Relaxed structures from a DFT study of interstitial H in amorphous In-Ga-Zn oxide (In:Ga:Zn = 2:3:1)

They can include metastable forms and reference structures, such as a clean host or a free molecule. Learned potentials proposed many of the starting structures, and made any amorphous part.

A periodic cell (Ga36HIn24O102Zn12, charge -1), relaxed in HSE06:
175
Lattice="12.9229 0 0 0 12.9229 0 0 0 12.9229" pbc="T T T"
O 3.563 2.318 0.139
Zn 12.593 3.521 0.105
O 7.4 8.404 0.053
Ga 2.892 4.052 0.219
O 1.21 4.642 0.507
O 1.641 7.871 0.542
O 8.702 2.709 0.622
Zn 5.872 4.636 0.592
Zn 1.225 11.365 0.686
Ga 9.498 4.355 0.755
O 8.077 5.578 0.835
Ga 12.196 8.822 0.936
Zn 10.521 11.608 0.926
O 6.381 1.122 1.079
O 4.472 8.317 1.118
O 10.508 9.636 1.092
O 5.703 10.971 1.076
Ga 2.875 9.117 1.17
O 3.822 12.701 1.214
O 1.153 0.298 1.275
O 11.754 2.17 1.258
Ga 7.12 12.242 1.287
Ga 2.736 1.191 1.428
O 3.962 4.895 1.483
O 8.907 12.783 1.608
In 6.321 9.07 1.742
Ga 7.389 2.441 1.847
In 1.069 6.231 1.808
O 12.161 7.207 1.834
O 0.133 10.208 1.852
Ga 12.574 0.79 2.127
Zn 4.356 6.697 2.053
O 6.232 3.783 2.241
O 8.089 10.006 2.455
O 2.641 2.577 2.631
O 9.936 4.44 2.576
O 2.897 10.299 2.6
O 11.399 12.385 2.647
Zn 7.835 6.1 2.749
Ga 9.646 9.116 2.67
O 6.248 7.216 2.82
Zn 11.403 3.117 2.887
O 12.855 4.541 2.855
In 4.534 11.605 2.911
O 2.565 6.887 3.107
O 9.425 7.308 3.136
O 6.582 12.321 3.148
In 11.152 6.078 3.248
In 4.298 3.697 3.267
In 9.615 0.327 3.501
O 8.031 1.972 3.525
O 0.301 1.768 3.593
Ga 12.454 10.575 3.634
Ga 1.181 3.427 3.67
O 5.583 9.858 3.804
O 10.761 9.848 4.014
Zn 7.389 10.767 4.145
Zn 2.467 9.462 4.231
O 4.351 0.338 4.294
O 10.629 1.972 4.396
In 6.416 0.952 4.522
O 2.577 4.34 4.495
O 0.59 9.273 4.549
O 7.688 5.216 4.638
O 4.813 5.797 4.553
In 9.004 3.425 4.687
In 5.566 7.974 4.664
O 5.557 3.001 4.798
Ga 3.003 6.238 4.786
O 12.418 6.28 4.84
O 12.902 12.005 4.801
O 8.397 12.624 5.072
O 10.272 4.957 5.214
O 3.571 8.191 5.333
Ga 6.062 4.677 5.403
O 8.207 9.552 5.41
In 12.556 1.253 5.459
O 0.194 3.471 5.605
In 9.062 6.752 5.591
In 0.343 7.723 5.944
O 2.77 10.696 5.882
In 3.752 1.018 6.1
Ga 11.913 4.882 6.082
In 10.236 9.377 6.054
Ga 1.253 11.655 6.078
O 1.621 0.585 6.359
O 2.077 6.179 6.374
O 6.041 0.77 6.574
O 8.13 3.074 6.648
O 6.35 7.832 6.578
In 1.827 4.079 6.777
Ga 8.489 12.164 6.833
O 3.53 2.911 6.856
Ga 3.302 9.208 6.952
O 11.888 8.716 7.093
Ga 7.398 9.287 7.064
O 5.857 5.101 7.174
O 6.928 11.106 7.152
O 9.973 11.163 7.201
O 11.812 1.098 7.38
O 12.71 5.88 7.431
O 10.97 3.784 7.479
O 1.599 8.549 7.516
H 7.513 5.464 7.555
O 0.207 11.194 7.562
Ga 7.114 1.789 7.666
O 8.447 5.705 7.788
Ga 9.214 3.963 7.866
Ga 5.345 11.797 7.852
O 3.789 12.896 7.948
O 8.582 0.698 8.03
Ga 5.59 6.728 8.042
O 3.919 7.553 8.142
O 8.885 8.94 8.128
O 4.523 10.113 8.063
O 0.951 2.756 8.348
Ga 2.213 6.765 8.282
Zn 1.965 1.052 8.361
Ga 0.084 9.517 8.414
Ga 12.158 12.515 8.369
Ga 12.047 2.705 8.524
In 4.45 3.712 8.543
O 2.584 4.904 8.669
O 6.28 2.767 8.941
Ga 9.788 10.56 9.031
Ga 12.339 6.028 9.203
O 6.516 7.834 9.238
O 6 12.794 9.257
In 8.661 7.278 9.435
O 0.673 0.062 9.525
O 11.421 9.72 9.519
O 10.725 12.262 9.473
Ga 9.646 0.833 9.607
O 9.011 3.591 9.636
O 3.365 2.131 9.662
O 5.315 5.333 9.663
O 0.946 6.993 9.704
O 10.821 6.845 9.807
In 4.805 8.974 9.817
Ga 4.304 0.523 9.881
O 12.397 4.319 9.882
O 1.317 9.822 9.879
O 8.25 11.12 9.928
O 11.137 1.928 9.994
In 1.636 3.6 10.233
In 7.088 4.073 10.398
Ga 1.526 11.54 10.493
O 3.256 12.096 10.634
Zn 10.622 3.893 10.725
Ga 7.168 12.57 10.717
Ga 11.063 8.432 10.794
O 8.38 1.057 10.886
O 8.053 5.889 10.904
O 3.538 7.68 10.87
O 9.257 8.639 10.978
Ga 4.333 6.027 11.099
O 5.655 10.27 11.121
O 3.093 4.693 11.427
In 1.538 8.308 11.367
O 5.357 0.392 11.536
In 12.459 0.706 11.46
In 7.728 9.915 11.615
O 0.659 2.44 11.68
O 0.439 11.828 11.903
O 6.096 3.346 12.05
O 12.384 8.484 12.035
O 5.615 6.175 12.413
Ga 7.408 6.701 12.407
In 4.384 11.464 12.384
O 7.66 11.843 12.413
O 10.829 0.013 12.482
O 10.876 4.423 12.519
O 2.629 10.252 12.64
Zn 9.229 0.995 12.742
Ga 5.316 1.808 12.65
